Relaxed crystal structures

Mg3HgPo4 (P-43m), relaxed in r2SCAN+rVV10:
{"group": "P-43m", "cell": {"a": 6.653}, "sites": [["Mg", "3c", 0, 0.5, 0.5], ["Hg", "1a", 0, 0, 0], ["Po", "4e", 0.2539, 0.2539, 0.2539]]}

Mg3CdPo4 (P-43m), relaxed in r2SCAN+rVV10:
{"group": "P-43m", "cell": {"a": 6.646}, "sites": [["Mg", "3c", 0, 0.5, 0.5], ["Cd", "1a", 0, 0, 0], ["Po", "4e", 0.2528, 0.2528, 0.2528]]}

Mg3HgPo4 (Pmn21), relaxed in r2SCAN+rVV10:
{"group": "Pmn2_1", "cell": {"a": 9.404, "b": 8.133, "c": 7.706}, "sites": [["Hg", "2a", 0, 0.1664, 0], ["Mg", "2a", 0, 0.8335, 0.4957], ["Mg", "4b", 0.2509, 0.3339, 0.4958], ["Po", "2a", 0, 0.1675, 0.3789], ["Po", "2a", 0, 0.829, 0.8683], ["Po", "4b", 0.2532, 0.3349, 0.8685]]}

Mg3HgPo4 (I-42m), relaxed in r2SCAN+rVV10:
{"group": "I-42m", "cell": {"a": 6.651, "c": 13.309}, "sites": [["Hg", "2a", 0, 0, 0], ["Mg", "2b", 0, 0, 0.5], ["Mg", "4d", 0, 0.5, 0.25], ["Po", "8i", 0.2539, 0.2539, 0.1269]]}

Mg3HgTe4 (P-4m2), relaxed in r2SCAN+rVV10:
{"group": "P-4m2", "cell": {"a": 4.581, "c": 12.852}, "sites": [["Hg", "1a", 0, 0, 0], ["Mg", "1d", 0, 0, 0.5], ["Mg", "2f", 0.5, 0.5, 0.2517], ["Te", "2g", 0, 0.5, 0.129], ["Te", "2g", 0, 0.5, 0.6242]]}

Mg3ZnPo4 (P-43m), relaxed in r2SCAN+rVV10:
{"group": "P-43m", "cell": {"a": 6.544}, "sites": [["Mg", "3c", 0, 0.5, 0.5], ["Zn", "1a", 0, 0, 0], ["Po", "4e", 0.2424, 0.2424, 0.2424]]}

Mg3HgTe4 (I-42m), relaxed in r2SCAN+rVV10:
{"group": "I-42m", "cell": {"a": 6.46, "c": 12.914}, "sites": [["Hg", "2a", 0, 0, 0], ["Mg", "2b", 0, 0, 0.5], ["Mg", "4d", 0, 0.5, 0.25], ["Te", "8i", 0.2539, 0.2539, 0.1268]]}

Mg3CdPo4 (P-3m1), relaxed in r2SCAN+rVV10:
{"group": "P-3m1", "cell": {"a": 4.358, "c": 14.079}, "sites": [["Cd", "1a", 0, 0, 0], ["Mg", "1b", 0, 0, 0.5], ["Mg", "2c", 0, 0, 0.2517], ["Po", "2d", "1/3", "2/3", 0.1286], ["Po", "2d", "1/3", "2/3", 0.624]]}

Mg3CdPo4 (I-42m), relaxed in r2SCAN+rVV10:
{"group": "I-42m", "cell": {"a": 6.645, "c": 13.29}, "sites": [["Cd", "2a", 0, 0, 0], ["Mg", "2b", 0, 0, 0.5], ["Mg", "4d", 0, 0.5, 0.25], ["Po", "8i", 0.2529, 0.2529, 0.1264]]}

Mg3CdPo4 (Pmn21), relaxed in r2SCAN+rVV10:
{"group": "Pmn2_1", "cell": {"a": 9.397, "b": 8.131, "c": 7.691}, "sites": [["Cd", "2a", 0, 0.1665, 0], ["Mg", "2a", 0, 0.8335, 0.4984], ["Mg", "4b", 0.2503, 0.3335, 0.4985], ["Po", "2a", 0, 0.1669, 0.3787], ["Po", "2a", 0, 0.8298, 0.8719], ["Po", "4b", 0.2526, 0.3347, 0.8719]]}
